Relaxed surfaces of GaSnO3 (P-31m)

Miller indices refer to the conventional cell with roughly a = 5.1 Å, c = 6.5 Å. A slab's termination, or an adsorbate's site, needn't be the most stable one. Unless it was free, the lattice is the bulk crystal's, which may come from another functional.

A (0001) slab (4 Ga, 12 O and 4 Sn atoms), relaxed in r2SCAN:
20
Lattice="5.1091 0 0 -2.5546 4.4246 0 0 0 24.4823" pbc="T T F"
Sn 0 0 7.093
O 3.295 0 7.931
O 0.907 1.571 7.931
O -1.647 2.853 7.931
Ga 2.555 1.475 9.002
Ga 0 2.95 9.002
O 1.837 0 10.101
O -0.919 1.591 10.101
O 1.636 2.833 10.101
Sn 0 0 10.838
Sn 0 0 13.645
O 3.272 0 14.382
O 0.919 1.591 14.382
O -1.636 2.833 14.382
Ga 2.555 1.475 15.481
Ga 0 2.95 15.481
O 1.814 0 16.551
O -0.907 1.571 16.551
O 1.647 2.853 16.551
Sn 0 0 17.389

A (2-1-11) slab (20 Ga, 60 O and 20 Sn atoms), relaxed in r2SCAN with the first 38 atoms held:
100
Lattice="8.2676 0 0 -1.2044 14.9506 0 0 0 26.1677" pbc="T T F"
Sn 0.498 5.553 11.669
Sn 4.029 13.028 11.669
O 6.981 1.058 11.895
O 3.938 5.86 11.895
O 2.245 8.533 11.895
O -0.798 13.336 11.895
O 5.403 3.423 12.067
O 0.667 10.898 12.067
Ga 5.11 1.492 12.346
Ga 3.532 3.983 12.346
Ga 0.374 8.967 12.346
Ga 7.063 11.459 12.346
O 3.239 2.052 12.625
O 6.771 9.528 12.625
O 1.661 4.417 12.798
O -0.033 7.09 12.798
O 5.192 11.893 12.798
O 3.499 14.565 12.798
Sn 3.408 7.397 13.024
Sn 6.94 14.873 13.024
Sn 2.076 1.315 14.047
Sn 5.608 8.791 14.047
O 5.517 1.623 14.273
O 3.824 4.295 14.273
O 0.781 9.098 14.273
O -0.912 11.771 14.273
O 2.245 6.66 14.445
O 5.777 14.136 14.445
Ga 1.953 4.729 14.724
Ga 0.374 7.221 14.724
Ga 5.485 12.205 14.724
Ga 3.906 14.696 14.724
O 0.082 5.29 15.003
O 3.614 12.765 15.003
O 3.239 0.18 15.175
O 1.546 2.852 15.175
O 6.771 7.655 15.175
O 5.078 10.327 15.175
O 7.664 1.537 6.708
O 0.035 13.901 6.736
O 2.317 8.617 6.868
O 5.617 7.257 7.021
O 6.975 4.508 7.177
O 2.399 11.882 7.187
Ga 6.665 2.787 7.523
Sn 3.772 7.548 7.505
Sn 0.8 0.604 7.608
O 4.852 2.538 7.602
Ga 1.901 10.207 7.611
Ga 0.759 12.511 7.589
Ga 5.642 5.529 7.699
O 0.068 10.698 7.819
O 3.679 5.557 7.883
O 2.06 1.739 8.516
Sn 6.946 9.68 9.103
Sn 3.751 2.352 9.161
O 7.003 14.912 9.292
O 7.015 2.533 9.456
O 3.617 7.671 9.503
O 2.328 10.064 9.475
O 0.656 12.896 9.485
O 5.554 5.379 9.625
Ga 3.567 5.712 9.889
Ga 6.646 0.72 10.043
Ga 7.059 13.177 10.044
Ga 1.913 8.229 10.077
O 1.656 6.259 10.231
O 5.149 13.747 10.244
O 4.798 1.134 10.379
O 3.239 3.861 10.353
O 0.116 8.695 10.369
O 6.729 11.374 10.379
Sn 1.777 11.628 10.596
Sn 6.626 4.095 10.664
Sn 5.024 3.159 15.374
Sn 0.292 10.635 15.369
O 6.485 3.567 16.52
O 1.747 11.048 16.521
O 5.478 0.047 16.607
O 0.743 7.522 16.607
O 2.267 4.959 16.657
O 5.798 12.437 16.658
O 3.897 2.429 16.838
Sn 2.711 7.018 16.812
O 7.431 9.906 16.833
Sn 6.245 14.5 16.826
Sn 7.849 4.904 16.907
Sn 3.115 12.383 16.907
Ga 2.123 3.037 17.024
Ga 5.659 10.516 17.022
Ga 3.558 0.49 17.086
Ga 7.091 7.966 17.083
O 1.975 1.31 17.866
O 6.952 6.317 17.891
O 5.511 8.79 17.867
O 2.219 13.792 17.896
O 0.551 3.497 18.033
O 4.082 10.972 18.03
Sn 0.33 1.641 19.049
Sn 3.857 9.115 19.034

A (11-23) slab (14 Ga, 42 O and 14 Sn atoms), relaxed in r2SCAN:
70
Lattice="8.8493 0 0 -4.4246 10.049 0 0 0 25.8465" pbc="T T F"
O 5.258 2.654 6.93
O 2.086 1.829 7.214
O 8.145 1.413 7.664
Ga 6.721 2.589 7.986
Sn 3.63 2.939 7.984
Ga 2.694 0.235 8.089
O -0.107 9.488 8.171
O -3.162 9.239 8.307
Ga 0.632 2.723 8.352
O -0.884 3.918 8.43
O 1.994 3.926 8.771
Sn -1.03 6.087 8.976
Sn 4.081 10.018 9.058
O 4.498 4.23 9.245
O 3.404 1.513 9.468
O 6.149 2.093 9.741
O 2.397 9.382 9.73
Sn 5.062 0.313 9.81
O 0.397 1.653 10.049
Ga 2.964 4.255 10.435
O 6.144 5.808 10.546
Ga 5.789 3.817 10.594
Sn 4.445 7.328 10.571
O 2.866 6.06 10.717
O -0.051 6.08 10.769
O -1.555 3.78 11.733
O 1.575 3.91 11.675
Sn 0.07 2.669 11.767
O 4.345 3.691 11.79
Ga 1.427 5.964 12.045
Ga -1.446 5.853 12.103
Sn 0.035 9.029 12.252
O 1.592 7.845 12.413
O -1.572 7.851 12.412
O 4.428 7.991 12.503
O -0.008 5.643 13.338
O 2.828 5.79 13.427
O 5.992 5.783 13.429
Sn 4.385 4.606 13.588
Ga -2.983 7.782 13.737
Ga 2.993 7.67 13.796
Sn -0.074 0.917 14.074
O -2.875 9.854 14.108
O 0.075 9.943 14.051
O 2.845 9.725 14.166
O 1.554 7.575 15.124
O 4.471 7.555 15.072
Ga -1.369 9.818 15.246
Sn -0.025 6.307 15.269
O -1.724 7.826 15.295
Ga 1.456 9.38 15.405
O -0.401 1.933 15.791
Sn 3.782 3.272 16.03
O 2.695 1.492 16.1
O 2.023 4.252 16.111
O 5.441 2.073 16.372
O -0.078 9.404 16.596
Sn 0.339 3.616 16.783
Sn 5.45 7.548 16.865
O 2.426 9.708 17.069
O -3.545 9.717 17.411
Ga 8.212 0.862 17.489
O -1.267 4.396 17.533
O 4.527 4.147 17.669
Ga 6.15 3.35 17.751
Sn 5.214 0.647 17.857
Ga 2.124 0.997 17.855
O 0.7 2.172 18.177
O 6.758 1.756 18.626
O 3.587 0.931 18.91

A (11-20) slab (10 Ga, 30 O and 10 Sn atoms), relaxed in r2SCAN:
50
Lattice="6.4999 0 0 0 8.8493 0 0 0 26.3248" pbc="T T F"
O 6.478 1.549 6.97
O 6.478 7.3 6.97
O 1.15 4.425 7.181
Ga 0.182 3.08 7.851
Ga 0.182 5.769 7.851
Sn 5.98 0 8.021
O 5.361 4.425 8.567
O 4.834 1.353 9.231
O 4.834 7.496 9.231
O 0.904 2.83 9.627
O 0.904 6.02 9.627
O 0.635 0 9.718
Sn 3.587 0 10.156
Sn 4.618 4.425 10.416
Sn 1.773 4.425 10.481
Ga 6.32 1.531 10.604
Ga 6.32 7.319 10.604
O 5.294 2.903 11.525
O 5.294 5.946 11.525
O 5.25 0 11.585
O 0.992 1.624 12.154
O 0.992 7.225 12.154
O 1.039 4.425 12.335
Sn 1.89 0 12.822
Ga 0 2.987 13.162
Ga 0 5.862 13.162
Sn 4.61 0 13.503
O 5.461 4.425 13.989
O 5.508 1.624 14.171
O 5.508 7.225 14.171
O 1.25 0 14.74
O 1.206 2.903 14.8
O 1.206 5.946 14.8
Ga 0.18 1.531 15.721
Ga 0.18 7.319 15.721
Sn 4.727 4.425 15.844
Sn 1.882 4.425 15.908
Sn 2.913 0 16.168
O 5.864 0 16.607
O 5.596 2.83 16.697
O 5.596 6.02 16.697
O 1.666 1.353 17.094
O 1.666 7.496 17.094
O 1.139 4.425 17.758
Sn 0.52 0 18.304
Ga 6.318 3.08 18.474
Ga 6.318 5.769 18.474
O 5.35 4.425 19.143
O 0.022 1.549 19.355
O 0.022 7.3 19.355
